Relaxed structures: I4/mmm WSi2(001) on Fm-3m SrS(100)

9 cells of WSi2(001) on 5 of SrS(100), with [010] along [01-3]; the film is strained by −0.9% and −0.9% in the plane and +0.5% along its normal. The learned potential PET-MAD placed the film on the substrate, for up to three pairs of terminations. DFT then relaxed up to 6 Å on each side of the interface, with the rest of the substrate held and the rest of the film rigid, and the same atoms of each slab alone.

The interface (30 S, 54 Si, 30 Sr and 27 W atoms), relaxed in r2SCAN+rVV10:
141
Lattice="4.2603 8.5205 0 -8.5205 4.2603 0 0 0 43.2" pbc="T T F"
S -8.517 4.264 7.521
S -4.257 4.264 7.521
S 0.004 4.264 7.521
S -4.257 8.524 7.521
S 0.004 8.524 7.521
Sr -2.126 2.133 7.566
Sr -6.387 6.393 7.566
Sr -2.126 6.393 7.566
Sr 2.134 6.393 7.566
Sr -2.126 10.653 7.566
S -2.127 2.134 10.524
Sr -8.516 4.264 10.508
Sr -4.255 4.264 10.508
Sr 0.005 4.264 10.508
S -6.387 6.395 10.524
S -2.127 6.395 10.524
S 2.133 6.395 10.524
Sr -4.255 8.524 10.508
Sr 0.005 8.524 10.508
S -2.127 10.655 10.524
S 0 0 13.53
Sr -2.13 2.13 13.53
S -4.26 4.26 13.53
S 0 4.26 13.53
Sr -6.39 6.39 13.53
Sr -2.13 6.39 13.53
Sr 2.13 6.39 13.53
S -4.26 8.521 13.53
S 0 8.521 13.53
Sr -2.13 10.651 13.53
Sr 0 0 16.543
S -2.13 2.13 16.543
Sr -4.26 4.26 16.543
Sr 0 4.26 16.543
S -6.39 6.39 16.543
S -2.13 6.39 16.543
S 2.13 6.39 16.543
Sr -4.26 8.521 16.543
Sr 0 8.521 16.543
S -2.13 10.651 16.543
Sr -2.114 2.137 19.534
S -4.253 4.247 19.546
S 0.043 4.266 19.547
Sr -6.362 6.394 19.527
Sr -2.094 6.384 19.52
S -4.242 12.72 19.532
Sr 2.129 6.372 19.553
S 0.032 8.519 19.595
S -4.226 8.574 19.565
Sr -2.074 10.652 19.552
S -2.109 2.081 22.419
S -6.361 6.38 22.41
S -2.035 6.419 22.372
Sr -8.451 4.363 22.463
Sr -4.23 8.349 22.55
Sr -0.049 4.215 22.637
Sr -4.076 4.315 22.619
Sr 0.04 8.518 22.702
S 2.224 6.238 22.969
S -2.026 10.813 22.968
Si 2.35 5.851 25.287
Si -1.953 11.197 25.285
Si 1.025 2.769 25.43
Si -1.926 4.274 25.378
Si -4.777 5.787 25.41
Si -0.513 7.022 25.416
Si -3.225 8.541 25.411
Si 3.741 8.52 25.418
Si 1.011 10.014 25.418
W -4.077 3.572 26.562
W 0.265 4.949 26.591
W -1.166 2.152 26.716
W -6.873 4.941 26.68
W -2.611 6.39 26.719
W -5.418 7.862 26.669
W 1.638 7.856 26.679
W -1.156 9.203 26.685
W -4.034 10.653 26.654
Si 0.989 2.832 27.941
Si -1.899 4.266 27.922
Si -4.758 5.707 27.933
Si 2.347 5.698 27.934
Si -0.463 7.069 27.94
Si -3.292 8.54 27.943
Si 3.78 8.521 27.941
Si 0.947 9.994 27.941
Si -1.885 11.345 27.933
Si -4.024 3.565 29.249
Si -6.864 4.97 29.248
Si 0.242 4.97 29.25
Si -5.432 7.823 29.248
Si -1.174 2.139 29.253
Si -2.602 6.396 29.255
Si 1.661 7.823 29.253
Si -1.177 9.232 29.254
Si -4.021 10.658 29.252
W 0.951 2.847 30.552
W -1.889 4.267 30.552
W -4.729 5.687 30.552
W 2.371 5.687 30.552
W -0.469 7.107 30.552
W -3.309 8.528 30.552
W 3.791 8.528 30.552
W 0.951 9.948 30.552
W -1.889 11.368 30.552
Si -1.178 2.136 31.849
Si -4.018 3.556 31.849
Si -6.858 4.976 31.849
Si 0.242 4.976 31.849
Si -2.598 6.396 31.849
Si -5.438 7.816 31.849
Si 1.662 7.816 31.849
Si -1.178 9.236 31.849
Si -4.018 10.656 31.849
Si 0.954 2.845 33.16
Si -1.886 4.265 33.16
Si -4.726 5.685 33.16
Si 2.374 5.685 33.16
Si -0.466 7.105 33.16
Si -3.306 8.525 33.16
Si 3.794 8.525 33.16
Si 0.954 9.945 33.16
Si -1.886 11.365 33.16
W -1.177 2.136 34.41
W -4.017 3.556 34.41
W -6.857 4.976 34.41
W 0.243 4.976 34.41
W -2.597 6.396 34.41
W -5.437 7.816 34.41
W 1.663 7.816 34.41
W -1.177 9.236 34.41
W -4.017 10.656 34.41
Si 0.957 2.847 35.709
Si -1.883 4.267 35.709
Si -4.723 5.687 35.709
Si 2.377 5.687 35.709
Si -0.463 7.107 35.709
Si -3.303 8.527 35.709
Si 3.798 8.527 35.709
Si 0.957 9.947 35.709
Si -1.883 11.368 35.709

The strained slab of I4/mmm WSi2(001) alone (54 Si and 27 W atoms), relaxed in r2SCAN+rVV10:
81
Lattice="4.2603 8.5205 0 -8.5205 4.2603 0 0 0 24" pbc="T T F"
Si 0.996 2.844 6.877
Si -1.844 4.264 6.877
Si -4.684 5.684 6.877
Si 2.416 5.684 6.877
Si -0.424 7.104 6.877
Si -3.264 8.524 6.877
Si 3.836 8.524 6.877
Si 0.996 9.945 6.877
Si -1.844 11.365 6.877
W -1.134 2.134 8.11
W -3.974 3.554 8.11
W -6.814 4.974 8.11
W 0.286 4.974 8.11
W -2.554 6.394 8.11
W -5.394 7.815 8.11
W 1.706 7.815 8.11
W -1.134 9.235 8.11
W -3.974 10.655 8.11
Si 0.996 2.844 9.394
Si -1.844 4.264 9.394
Si -4.684 5.684 9.394
Si 2.416 5.684 9.394
Si -0.424 7.104 9.394
Si -3.264 8.524 9.394
Si 3.836 8.524 9.394
Si 0.996 9.945 9.394
Si -1.844 11.365 9.394
Si -1.133 2.133 10.698
Si -3.973 3.553 10.698
Si -6.813 4.973 10.698
Si 0.287 4.973 10.698
Si -2.553 6.393 10.698
Si -5.393 7.813 10.698
Si 1.707 7.813 10.698
Si -1.133 9.233 10.698
Si -3.973 10.653 10.698
W 0.997 2.843 11.999
W -1.843 4.263 11.999
W -4.683 5.683 11.999
W 2.417 5.683 11.999
W -0.423 7.103 11.999
W -3.263 8.523 11.999
W 3.837 8.523 11.999
W 0.997 9.943 11.999
W -1.843 11.363 11.999
Si -1.131 2.131 13.297
Si -3.972 3.551 13.297
Si -6.812 4.972 13.297
Si 0.289 4.972 13.297
Si -2.552 6.392 13.297
Si -5.392 7.812 13.297
Si 1.709 7.812 13.297
Si -1.131 9.232 13.297
Si -3.972 10.652 13.297
Si 1 2.84 14.608
Si -1.84 4.26 14.608
Si -4.68 5.68 14.608
Si 2.421 5.68 14.608
Si -0.419 7.1 14.608
Si -3.26 8.521 14.608
Si 3.841 8.521 14.608
Si 1.001 9.941 14.608
Si -1.84 11.361 14.608
W -1.13 2.131 15.857
W -3.971 3.551 15.857
W -6.811 4.971 15.857
W 0.29 4.971 15.857
W -2.55 6.391 15.857
W -5.391 7.811 15.857
W 1.71 7.811 15.857
W -1.13 9.232 15.857
W -3.971 10.652 15.857
Si 1.004 2.843 17.157
Si -1.837 4.263 17.157
Si -4.677 5.683 17.157
Si 2.424 5.683 17.157
Si -0.416 7.103 17.157
Si -3.257 8.523 17.157
Si 3.844 8.523 17.157
Si 1.004 9.943 17.157
Si -1.837 11.363 17.157
